Relaxed structures from a DFT study of O at the Σ7 (0001) twist grain boundary in hcp Ru

They can include metastable forms and reference structures, such as a clean host or a free molecule. Learned potentials proposed many of the starting structures, and made any amorphous part.

A periodic cell (ORu252), relaxed in r2SCAN with the first 42 atoms held:
253
Lattice="12.3917 0 0 -6.1959 10.7316 0 0 0 25.8435" pbc="T T T"
Ru 8.261 0 1.094
Ru 2.065 3.577 1.094
Ru -4.131 7.154 1.094
Ru 5.596 0.525 1.155
Ru 2.943 1.006 1.155
Ru 0.365 1.547 1.186
Ru 10.049 2.046 1.155
Ru 7.354 2.487 1.186
Ru 4.674 3.119 1.186
Ru -0.6 4.102 1.155
Ru 9.139 4.584 1.155
Ru 6.561 5.124 1.186
Ru 3.853 5.623 1.155
Ru 1.158 6.065 1.186
Ru -1.523 6.697 1.186
Ru 5.596 7.679 1.155
Ru 2.943 8.161 1.155
Ru 0.365 8.702 1.186
Ru -2.343 9.2 1.155
Ru -5.039 9.642 1.186
Ru 4.674 10.274 1.186
Ru 4.131 0 24.749
Ru 6.796 0.525 24.688
Ru 9.449 1.006 24.688
Ru -0.365 1.547 24.658
Ru 2.343 2.046 24.688
Ru 5.038 2.487 24.658
Ru 7.718 3.119 24.658
Ru -2.065 3.577 24.749
Ru 0.6 4.102 24.688
Ru 3.253 4.584 24.688
Ru 5.831 5.124 24.658
Ru 8.539 5.623 24.688
Ru -1.158 6.065 24.658
Ru 1.522 6.697 24.658
Ru 4.131 7.154 24.749
Ru 6.796 7.679 24.688
Ru -2.943 8.161 24.688
Ru -0.365 8.702 24.658
Ru 2.343 9.2 24.688
Ru 5.038 9.642 24.658
Ru -4.674 10.274 24.658
Ru 11.214 1.043 3.25
Ru -2.968 6.133 3.25
Ru 5.874 9.202 3.25
Ru 4.122 0.003 3.298
Ru 1.479 0.498 3.252
Ru 8.557 1.53 3.252
Ru 5.874 2.047 3.252
Ru 3.228 2.556 3.252
Ru 0.582 3.08 3.251
Ru 10.318 3.582 3.293
Ru 7.674 4.075 3.25
Ru 5.017 4.621 3.252
Ru 2.36 5.108 3.254
Ru -0.322 5.625 3.252
Ru 6.779 6.655 3.251
Ru 4.123 7.159 3.296
Ru 1.479 7.652 3.252
Ru -1.178 8.198 3.251
Ru -3.836 8.686 3.256
Ru 3.228 9.71 3.253
Ru 0.583 10.235 3.253
Ru 8.249 0.007 5.358
Ru 5.594 0.517 5.374
Ru 2.939 1.032 5.375
Ru 0.285 1.542 5.384
Ru 10.015 2.054 5.372
Ru 7.36 2.559 5.384
Ru 4.703 3.08 5.384
Ru 2.051 3.586 5.36
Ru -0.607 4.096 5.375
Ru 9.135 4.606 5.373
Ru 6.482 5.116 5.385
Ru 3.819 5.631 5.376
Ru 1.163 6.134 5.385
Ru -1.493 6.655 5.387
Ru 8.246 7.157 5.356
Ru 5.588 7.669 5.379
Ru 2.938 8.182 5.376
Ru 0.291 8.696 5.385
Ru -2.374 9.206 5.375
Ru -5.039 9.709 5.388
Ru 4.7 10.23 5.386
Ru 4.113 0.014 7.537
Ru 1.445 0.518 7.511
Ru 11.181 1.04 7.514
Ru 8.532 1.54 7.525
Ru 5.873 2.06 7.518
Ru 3.219 2.57 7.519
Ru 0.561 3.086 7.527
Ru 10.302 3.59 7.549
Ru 7.651 4.095 7.523
Ru 4.99 4.614 7.525
Ru 2.333 5.12 7.536
Ru -0.326 5.635 7.526
Ru -2.978 6.137 7.53
Ru 6.758 6.649 7.527
Ru 1.453 7.672 7.527
Ru -1.19 8.189 7.507
Ru -3.866 8.686 7.517
Ru 5.863 9.205 7.517
Ru 3.216 9.719 7.538
Ru 0.572 10.235 7.534
Ru 4.106 7.163 7.556
Ru 8.237 0.016 9.622
Ru 2.924 1.096 9.613
Ru 0.251 1.569 9.624
Ru 9.984 2.066 9.648
Ru 2.039 3.583 9.613
Ru 8.221 7.146 9.599
Ru -2.37 9.173 9.595
Ru -5.123 9.684 9.616
Ru 5.582 0.525 9.659
Ru 7.349 2.559 9.651
Ru 4.673 3.097 9.655
Ru -0.624 4.103 9.661
Ru 9.13 4.612 9.662
Ru 6.473 5.121 9.66
Ru 3.788 5.64 9.659
Ru 1.139 6.131 9.663
Ru -1.52 6.686 9.658
Ru 5.574 7.669 9.67
Ru 2.925 8.189 9.663
Ru 0.283 8.706 9.665
Ru 4.678 10.244 9.659
O -3.327 10.28 11.098
Ru 11.188 1.098 11.709
Ru 5.846 2.124 11.708
Ru 0.56 3.074 11.737
Ru 7.686 4.056 11.737
Ru 4.988 4.671 11.725
Ru -0.419 5.634 11.736
Ru 1.482 7.631 11.737
Ru 0.596 10.22 11.748
Ru 1.335 0.598 11.782
Ru 8.509 1.555 11.769
Ru 3.244 2.622 11.789
Ru 10.303 3.58 11.828
Ru 2.293 5.114 11.771
Ru -2.975 6.169 11.758
Ru 6.757 6.631 11.754
Ru 4.1 7.172 11.823
Ru -1.16 8.224 11.751
Ru 5.748 9.184 11.754
Ru 3.232 9.733 11.771
Ru -3.938 8.547 11.864
Ru 4.406 0.122 12.083
Ru 8.295 -0.001 14.026
Ru 2.096 3.561 14.031
Ru -4.105 7.143 14.042
Ru 10.924 0.453 14.111
Ru 3.874 1.554 14.118
Ru 6.59 2.013 14.121
Ru 9.168 2.552 14.084
Ru -0.577 3.029 14.076
Ru 4.719 4.024 14.119
Ru 7.392 4.643 14.123
Ru -2.305 5.094 14.072
Ru 0.399 5.595 14.103
Ru 2.974 6.122 14.076
Ru 5.618 6.614 14.083
Ru -1.468 7.602 14.131
Ru 1.194 8.223 14.135
Ru 3.886 8.673 14.075
Ru 6.626 9.174 14.104
Ru -3.209 9.692 14.135
Ru -0.516 10.171 14.145
Ru 1.196 1.055 14.156
Ru 6.824 0.491 16.205
Ru 9.466 1.01 16.178
Ru -0.287 1.522 16.192
Ru 2.394 2.045 16.22
Ru 5.057 2.527 16.199
Ru 7.709 3.067 16.182
Ru -2.035 3.565 16.221
Ru 0.616 4.066 16.181
Ru 3.266 4.587 16.182
Ru 5.912 5.103 16.185
Ru 8.597 5.605 16.199
Ru -1.144 6.097 16.188
Ru 1.517 6.641 16.182
Ru 4.16 7.145 16.221
Ru 6.815 7.643 16.181
Ru -2.923 8.156 16.198
Ru -0.28 8.657 16.219
Ru 2.403 9.195 16.19
Ru 5.056 9.679 16.183
Ru -4.678 10.221 16.199
Ru -2.03 10.722 16.25
Ru 10.934 0.493 18.32
Ru 1.198 1.016 18.332
Ru 3.857 1.524 18.323
Ru 6.521 2.034 18.333
Ru 9.172 2.543 18.305
Ru -0.57 3.058 18.312
Ru 2.084 3.574 18.299
Ru 4.74 4.075 18.322
Ru 7.394 4.593 18.321
Ru -2.339 5.094 18.313
Ru 0.323 5.609 18.32
Ru 2.977 6.121 18.308
Ru 5.624 6.635 18.311
Ru -4.111 7.14 18.295
Ru -1.459 7.644 18.335
Ru 1.206 8.168 18.325
Ru 3.858 8.674 18.309
Ru 6.519 9.187 18.322
Ru -3.221 9.696 18.321
Ru -0.565 10.21 18.322
Ru 2.093 10.721 18.298
Ru 6.803 0.502 20.47
Ru 9.454 1.016 20.47
Ru -0.29 1.527 20.458
Ru 2.375 2.042 20.471
Ru 5.035 2.544 20.459
Ru 7.691 3.066 20.459
Ru -2.051 3.569 20.485
Ru 0.605 4.08 20.468
Ru 3.258 4.594 20.47
Ru 5.909 5.105 20.457
Ru 8.571 5.615 20.47
Ru -1.162 6.117 20.461
Ru 1.494 6.64 20.458
Ru 4.144 7.147 20.485
Ru 6.801 7.657 20.467
Ru -2.939 8.169 20.47
Ru -0.286 8.678 20.46
Ru 2.377 9.194 20.471
Ru 5.033 9.697 20.46
Ru -4.704 10.219 20.459
Ru -2.051 10.725 20.489
Ru -4.125 7.15 22.55
Ru 10.913 0.491 22.593
Ru 1.177 1.036 22.593
Ru 3.833 1.523 22.59
Ru 6.517 2.04 22.593
Ru 9.162 2.547 22.592
Ru -0.585 3.072 22.592
Ru 2.072 3.574 22.551
Ru 4.717 4.068 22.593
Ru 7.372 4.612 22.592
Ru -2.362 5.099 22.591
Ru 0.321 5.617 22.593
Ru 2.966 6.125 22.592
Ru 5.611 6.649 22.591
Ru -1.48 7.645 22.593
Ru 1.178 8.189 22.593
Ru 3.834 8.676 22.59
Ru 6.517 9.194 22.592
Ru -3.23 9.702 22.591
Ru -0.584 10.227 22.591
Ru 2.073 10.727 22.552

A periodic cell (ORu252), relaxed in r2SCAN with the first 42 atoms held:
253
Lattice="12.3917 0 0 -6.1959 10.7316 0 0 0 25.8435" pbc="T T T"
Ru 8.261 0 1.094
Ru 2.065 3.577 1.094
Ru -4.131 7.154 1.094
Ru 5.596 0.525 1.155
Ru 2.943 1.006 1.155
Ru 0.365 1.547 1.186
Ru 10.049 2.046 1.155
Ru 7.354 2.487 1.186
Ru 4.674 3.119 1.186
Ru -0.6 4.102 1.155
Ru 9.139 4.584 1.155
Ru 6.561 5.124 1.186
Ru 3.853 5.623 1.155
Ru 1.158 6.065 1.186
Ru -1.523 6.697 1.186
Ru 5.596 7.679 1.155
Ru 2.943 8.161 1.155
Ru 0.365 8.702 1.186
Ru -2.343 9.2 1.155
Ru -5.039 9.642 1.186
Ru 4.674 10.274 1.186
Ru 4.131 0 24.749
Ru 6.796 0.525 24.688
Ru 9.449 1.006 24.688
Ru -0.365 1.547 24.658
Ru 2.343 2.046 24.688
Ru 5.038 2.487 24.658
Ru 7.718 3.119 24.658
Ru -2.065 3.577 24.749
Ru 0.6 4.102 24.688
Ru 3.253 4.584 24.688
Ru 5.831 5.124 24.658
Ru 8.539 5.623 24.688
Ru -1.158 6.065 24.658
Ru 1.522 6.697 24.658
Ru 4.131 7.154 24.749
Ru 6.796 7.679 24.688
Ru -2.943 8.161 24.688
Ru -0.365 8.702 24.658
Ru 2.343 9.2 24.688
Ru 5.038 9.642 24.658
Ru -4.674 10.274 24.658
Ru 8.574 1.515 3.245
Ru 5.866 2.037 3.244
Ru 7.682 4.071 3.244
Ru 5.011 4.612 3.243
Ru -2.956 6.142 3.244
Ru 6.788 6.667 3.243
Ru 1.485 0.495 3.255
Ru 11.224 1.04 3.252
Ru 3.234 2.55 3.252
Ru 0.595 3.076 3.256
Ru -2.054 3.57 3.284
Ru 2.364 5.106 3.257
Ru -0.314 5.622 3.256
Ru 4.129 7.155 3.3
Ru 1.486 7.649 3.259
Ru -1.169 8.196 3.255
Ru -3.83 8.685 3.253
Ru 5.879 9.202 3.254
Ru 3.237 9.702 3.257
Ru 0.591 10.229 3.257
Ru -2.068 10.729 3.299
Ru 7.36 2.482 5.316
Ru 9.214 4.625 5.314
Ru 6.445 5.158 5.316
Ru 5.601 0.504 5.379
Ru 2.952 1.024 5.386
Ru 0.303 1.534 5.397
Ru 10.037 2.042 5.376
Ru 4.709 3.069 5.386
Ru 2.073 3.575 5.368
Ru -0.586 4.084 5.379
Ru 3.831 5.623 5.378
Ru 1.172 6.127 5.398
Ru -1.474 6.656 5.39
Ru -4.129 7.163 5.359
Ru 5.605 7.671 5.379
Ru 2.956 8.171 5.387
Ru 0.306 8.692 5.397
Ru -2.368 9.196 5.384
Ru -5.018 9.704 5.396
Ru 4.717 10.234 5.396
Ru 2.068 10.727 5.363
Ru 7.675 4.086 7.152
Ru 1.477 0.507 7.537
Ru 11.213 1.035 7.536
Ru 8.548 1.523 7.527
Ru 5.895 2.034 7.515
Ru 3.251 2.555 7.55
Ru 0.59 3.073 7.55
Ru -2.055 3.586 7.548
Ru 5.013 4.613 7.515
Ru 2.366 5.113 7.548
Ru -0.307 5.621 7.537
Ru -2.944 6.134 7.534
Ru 6.776 6.651 7.533
Ru 1.478 7.66 7.535
Ru -1.18 8.181 7.536
Ru -3.839 8.683 7.549
Ru 5.89 9.198 7.538
Ru 3.239 9.713 7.546
Ru 0.589 10.228 7.547
Ru 4.133 -0.001 7.568
Ru 4.134 7.152 7.565
O 7.693 4.055 9.034
Ru 2.077 3.579 9.628
Ru -4.132 7.16 9.639
Ru 2.074 10.722 9.632
Ru 5.586 0.496 9.683
Ru 2.958 1.026 9.675
Ru 0.313 1.539 9.673
Ru 10.021 2.053 9.682
Ru 4.711 3.085 9.692
Ru -0.58 4.071 9.682
Ru 3.823 5.623 9.676
Ru 1.165 6.12 9.671
Ru -1.486 6.683 9.682
Ru 5.605 7.67 9.681
Ru 2.959 8.174 9.673
Ru 0.319 8.694 9.673
Ru -2.378 9.199 9.676
Ru -5.026 9.693 9.674
Ru 4.702 10.248 9.675
Ru 7.328 2.364 9.837
Ru 9.32 4.667 9.828
Ru 6.396 5.216 9.816
Ru 1.512 0.465 11.742
Ru 1.513 7.617 11.737
Ru -1.157 8.262 11.744
Ru 5.828 9.204 11.747
Ru 4.118 0 11.846
Ru 11.242 1.087 11.752
Ru 8.573 1.504 11.836
Ru 5.781 2.015 11.811
Ru 3.24 2.569 11.784
Ru 0.605 3.051 11.782
Ru 7.732 4.032 11.84
Ru 4.98 4.668 11.797
Ru 2.325 5.112 11.775
Ru -0.352 5.619 11.756
Ru -2.922 6.212 11.837
Ru 6.781 6.681 11.829
Ru -3.866 8.692 11.792
Ru 3.253 9.714 11.776
Ru 0.599 10.193 11.794
Ru -2.046 3.547 11.885
Ru 4.119 7.166 11.853
Ru 2.067 3.575 14.031
Ru 2.059 10.715 14.039
Ru 10.872 0.459 14.125
Ru 1.16 1.081 14.121
Ru 3.852 1.525 14.096
Ru 6.57 2.028 14.142
Ru 9.147 2.573 14.116
Ru -0.588 3.046 14.103
Ru -2.346 5.107 14.111
Ru 0.365 5.601 14.123
Ru 2.945 6.141 14.091
Ru 5.588 6.617 14.111
Ru -4.123 7.152 14.062
Ru -1.522 7.606 14.121
Ru 1.162 8.236 14.122
Ru 3.858 8.682 14.094
Ru 6.562 9.175 14.123
Ru -3.25 9.722 14.097
Ru -0.599 10.2 14.096
Ru 4.692 4.031 14.152
Ru 7.35 4.667 14.159
Ru 6.791 0.494 16.197
Ru 9.435 1.021 16.199
Ru -0.311 1.529 16.193
Ru 2.37 2.048 16.193
Ru 5.028 2.53 16.203
Ru 7.684 3.081 16.21
Ru -2.059 3.574 16.243
Ru 0.596 4.077 16.197
Ru 3.238 4.6 16.197
Ru 5.882 5.11 16.215
Ru 8.568 5.626 16.209
Ru -1.166 6.114 16.195
Ru 1.488 6.656 16.19
Ru 4.13 7.153 16.238
Ru 6.787 7.655 16.203
Ru -2.953 8.179 16.197
Ru -0.31 8.685 16.193
Ru 2.372 9.2 16.195
Ru 5.028 9.69 16.19
Ru -4.708 10.234 16.191
Ru -2.063 10.729 16.236
Ru 10.915 0.503 18.327
Ru 1.178 1.024 18.326
Ru 3.834 1.527 18.318
Ru 6.499 2.039 18.333
Ru 9.152 2.551 18.32
Ru -0.588 3.064 18.319
Ru 2.067 3.574 18.3
Ru 4.716 4.078 18.334
Ru 7.375 4.603 18.337
Ru -2.358 5.106 18.321
Ru 0.304 5.619 18.327
Ru 2.953 6.129 18.316
Ru 5.604 6.645 18.323
Ru -4.129 7.154 18.304
Ru -1.476 7.657 18.327
Ru 1.178 8.179 18.326
Ru 3.836 8.684 18.317
Ru 6.498 9.197 18.327
Ru -3.242 9.707 18.316
Ru -0.591 10.219 18.317
Ru 2.067 10.727 18.301
Ru 6.788 0.506 20.472
Ru 9.44 1.021 20.474
Ru -0.3 1.532 20.462
Ru 2.363 2.045 20.473
Ru 5.019 2.547 20.464
Ru 7.676 3.069 20.464
Ru -2.063 3.576 20.49
Ru 0.593 4.085 20.472
Ru 3.243 4.599 20.474
Ru 5.894 5.11 20.464
Ru 8.56 5.623 20.474
Ru -1.175 6.126 20.462
Ru 1.48 6.648 20.461
Ru 4.131 7.153 20.489
Ru 6.788 7.663 20.474
Ru -2.951 8.177 20.473
Ru -0.3 8.686 20.461
Ru 2.363 9.199 20.472
Ru 5.02 9.703 20.462
Ru -4.716 10.225 20.462
Ru -2.064 10.73 20.488
Ru 10.906 0.494 22.594
Ru 1.17 1.038 22.593
Ru 3.827 1.525 22.593
Ru 6.511 2.042 22.595
Ru 9.156 2.55 22.593
Ru -0.592 3.075 22.593
Ru 2.065 3.576 22.553
Ru 4.71 4.07 22.595
Ru 7.367 4.615 22.595
Ru -2.369 5.103 22.593
Ru 0.315 5.62 22.594
Ru 2.959 6.128 22.594
Ru 5.604 6.652 22.593
Ru -4.13 7.153 22.553
Ru -1.485 7.648 22.594
Ru 1.17 8.193 22.594
Ru 3.827 8.68 22.593
Ru 6.51 9.197 22.594
Ru -3.237 9.705 22.594
Ru -0.592 10.229 22.593
Ru 2.065 10.73 22.553

A periodic cell (ORu252), relaxed in r2SCAN with the first 42 atoms held:
253
Lattice="12.3917 0 0 -6.1959 10.7316 0 0 0 25.8435" pbc="T T T"
Ru 8.261 0 1.094
Ru 2.065 3.577 1.094
Ru -4.131 7.154 1.094
Ru 5.596 0.525 1.155
Ru 2.943 1.006 1.155
Ru 0.365 1.547 1.186
Ru 10.049 2.046 1.155
Ru 7.354 2.487 1.186
Ru 4.674 3.119 1.186
Ru -0.6 4.102 1.155
Ru 9.139 4.584 1.155
Ru 6.561 5.124 1.186
Ru 3.853 5.623 1.155
Ru 1.158 6.065 1.186
Ru -1.523 6.697 1.186
Ru 5.596 7.679 1.155
Ru 2.943 8.161 1.155
Ru 0.365 8.702 1.186
Ru -2.343 9.2 1.155
Ru -5.039 9.642 1.186
Ru 4.674 10.274 1.186
Ru 4.131 0 24.749
Ru 6.796 0.525 24.688
Ru 9.449 1.006 24.688
Ru -0.365 1.547 24.658
Ru 2.343 2.046 24.688
Ru 5.038 2.487 24.658
Ru 7.718 3.119 24.658
Ru -2.065 3.577 24.749
Ru 0.6 4.102 24.688
Ru 3.253 4.584 24.688
Ru 5.831 5.124 24.658
Ru 8.539 5.623 24.688
Ru -1.158 6.065 24.658
Ru 1.522 6.697 24.658
Ru 4.131 7.154 24.749
Ru 6.796 7.679 24.688
Ru -2.943 8.161 24.688
Ru -0.365 8.702 24.658
Ru 2.343 9.2 24.688
Ru 5.038 9.642 24.658
Ru -4.674 10.274 24.658
Ru 4.132 0.008 3.293
Ru 1.486 0.501 3.252
Ru 11.22 1.047 3.251
Ru 8.564 1.535 3.253
Ru 5.882 2.051 3.251
Ru 3.236 2.56 3.252
Ru 0.592 3.084 3.251
Ru -2.065 3.585 3.294
Ru 7.682 4.078 3.252
Ru 5.025 4.624 3.252
Ru 2.369 5.113 3.253
Ru -0.314 5.628 3.252
Ru -2.96 6.136 3.253
Ru 6.788 6.659 3.252
Ru 4.13 7.161 3.294
Ru 1.486 7.655 3.252
Ru -1.17 8.201 3.252
Ru -3.827 8.688 3.251
Ru 5.881 9.204 3.251
Ru 3.235 9.713 3.253
Ru 0.592 10.237 3.253
Ru 8.262 0.013 5.36
Ru 5.609 0.524 5.374
Ru 2.957 1.039 5.372
Ru 0.304 1.551 5.382
Ru 10.029 2.062 5.374
Ru 7.375 2.563 5.388
Ru 4.721 3.087 5.384
Ru 2.067 3.592 5.355
Ru -0.591 4.102 5.374
Ru 9.15 4.613 5.376
Ru 6.5 5.124 5.387
Ru 3.837 5.637 5.376
Ru 1.179 6.141 5.387
Ru -1.476 6.663 5.383
Ru -4.127 7.167 5.358
Ru 5.605 7.675 5.373
Ru 2.954 8.189 5.373
Ru 0.305 8.701 5.387
Ru -2.358 9.213 5.372
Ru -5.017 9.716 5.38
Ru 4.717 10.238 5.381
Ru 4.139 0.018 7.534
Ru 1.481 0.532 7.511
Ru 11.207 1.045 7.502
Ru 8.557 1.552 7.536
Ru 5.896 2.067 7.523
Ru 3.249 2.583 7.528
Ru 0.591 3.099 7.525
Ru 7.677 4.105 7.527
Ru 5.022 4.627 7.525
Ru 2.363 5.132 7.534
Ru -0.299 5.645 7.523
Ru -2.948 6.152 7.534
Ru 6.79 6.664 7.532
Ru 4.129 7.174 7.55
Ru 1.481 7.68 7.525
Ru -1.173 8.204 7.523
Ru -3.829 8.704 7.52
Ru 5.891 9.217 7.513
Ru 3.243 9.729 7.531
Ru 0.595 10.245 7.538
Ru -2.066 3.599 7.551
Ru 8.269 0.025 9.621
Ru 2.984 1.073 9.622
Ru 0.289 1.589 9.612
Ru 2.069 3.604 9.613
Ru -4.123 7.179 9.613
Ru 5.603 7.674 9.647
Ru -2.357 9.232 9.647
Ru -5.021 9.712 9.617
Ru 4.706 10.265 9.648
Ru 5.61 0.532 9.657
Ru 10.021 2.074 9.656
Ru 7.37 2.568 9.663
Ru 4.713 3.114 9.661
Ru -0.592 4.115 9.661
Ru 9.164 4.631 9.66
Ru 6.516 5.137 9.666
Ru 3.83 5.649 9.664
Ru 1.173 6.143 9.667
Ru -1.479 6.692 9.657
Ru 2.963 8.207 9.66
Ru 0.322 8.716 9.665
Ru 1.5 0.599 11.588
Ru 11.23 1.114 11.721
Ru 5.84 2.068 11.73
Ru 0.589 3.078 11.745
Ru 7.728 4.069 11.733
Ru 5.049 4.702 11.744
Ru -0.365 5.651 11.738
Ru 1.526 7.642 11.737
Ru -1.149 8.285 11.736
Ru -3.83 8.671 11.691
Ru 5.838 9.185 11.665
Ru 4.175 0.033 11.797
Ru 8.541 1.562 11.763
Ru 3.263 2.598 11.771
Ru -2.048 3.588 11.832
Ru 2.34 5.129 11.764
Ru -2.935 6.194 11.764
Ru 6.795 6.66 11.761
Ru 4.135 7.175 11.824
Ru 3.267 9.748 11.773
Ru 0.599 10.247 11.765
O -4.718 10.227 13.236
Ru 2.074 3.569 14.011
Ru 8.274 7.091 14.032
Ru 2.087 10.711 14.013
Ru 10.856 0.438 14.121
Ru 3.872 1.515 14.09
Ru 6.555 1.992 14.111
Ru 9.134 2.546 14.088
Ru -0.616 3.023 14.07
Ru 4.665 3.989 14.106
Ru 7.341 4.624 14.116
Ru -2.37 5.091 14.076
Ru 0.374 5.576 14.109
Ru 2.943 6.136 14.082
Ru 5.588 6.596 14.079
Ru -1.518 7.562 14.107
Ru 1.146 8.204 14.118
Ru 3.847 8.672 14.085
Ru -3.101 9.62 14.146
Ru -0.608 10.169 14.081
Ru 1.145 1.166 14.173
Ru 6.396 9.065 14.173
Ru 6.787 0.472 16.186
Ru 9.426 1.006 16.19
Ru -0.323 1.518 16.193
Ru 2.372 2.035 16.194
Ru 5.024 2.511 16.191
Ru 7.675 3.053 16.181
Ru 10.323 3.556 16.224
Ru 0.587 4.053 16.189
Ru 3.234 4.582 16.178
Ru 5.872 5.08 16.185
Ru 8.554 5.597 16.193
Ru -1.172 6.08 16.181
Ru 1.482 6.634 16.178
Ru 4.125 7.129 16.236
Ru 6.778 7.611 16.213
Ru -2.951 8.13 16.202
Ru -0.315 8.656 16.198
Ru 2.357 9.18 16.184
Ru 5.004 9.669 16.212
Ru -4.714 10.192 16.221
Ru -2.061 10.705 16.234
Ru 10.907 0.49 18.338
Ru 1.174 1.007 18.322
Ru 3.832 1.512 18.327
Ru 6.494 2.02 18.32
Ru 9.145 2.535 18.311
Ru -0.596 3.048 18.313
Ru 2.063 3.558 18.293
Ru 4.712 4.061 18.321
Ru 7.367 4.58 18.322
Ru -2.366 5.085 18.309
Ru 0.299 5.599 18.32
Ru 2.947 6.11 18.31
Ru 5.599 6.619 18.316
Ru 8.259 7.127 18.318
Ru -1.479 7.632 18.322
Ru 1.174 8.159 18.322
Ru 3.825 8.665 18.314
Ru 6.49 9.173 18.329
Ru -3.242 9.683 18.319
Ru -0.592 10.2 18.312
Ru 2.061 10.712 18.293
Ru 6.786 0.495 20.468
Ru 9.434 1.01 20.47
Ru -0.302 1.522 20.458
Ru 2.358 2.034 20.468
Ru 5.018 2.537 20.46
Ru 7.672 3.057 20.457
Ru 10.324 3.564 20.484
Ru 0.59 4.074 20.469
Ru 3.241 4.586 20.468
Ru 5.891 5.095 20.459
Ru 8.556 5.605 20.471
Ru -1.178 6.112 20.459
Ru 1.477 6.635 20.457
Ru 4.127 7.14 20.488
Ru 6.782 7.648 20.47
Ru -2.951 8.162 20.469
Ru -0.303 8.673 20.462
Ru 2.359 9.187 20.469
Ru 5.015 9.687 20.461
Ru -4.719 10.213 20.468
Ru -2.065 10.716 20.485
Ru 2.063 3.569 22.55
Ru 10.904 0.488 22.593
Ru 1.169 1.033 22.591
Ru 3.826 1.52 22.592
Ru 6.509 2.036 22.592
Ru 9.153 2.544 22.592
Ru -0.593 3.069 22.591
Ru 4.708 4.064 22.593
Ru 7.365 4.609 22.594
Ru -2.37 5.096 22.591
Ru 0.313 5.613 22.592
Ru 2.957 6.12 22.592
Ru 5.603 6.646 22.592
Ru 8.26 7.145 22.551
Ru -1.487 7.641 22.593
Ru 1.169 8.186 22.593
Ru 3.826 8.673 22.593
Ru 6.509 9.19 22.591
Ru -3.238 9.698 22.59
Ru -0.593 10.223 22.591
Ru 2.064 10.724 22.551
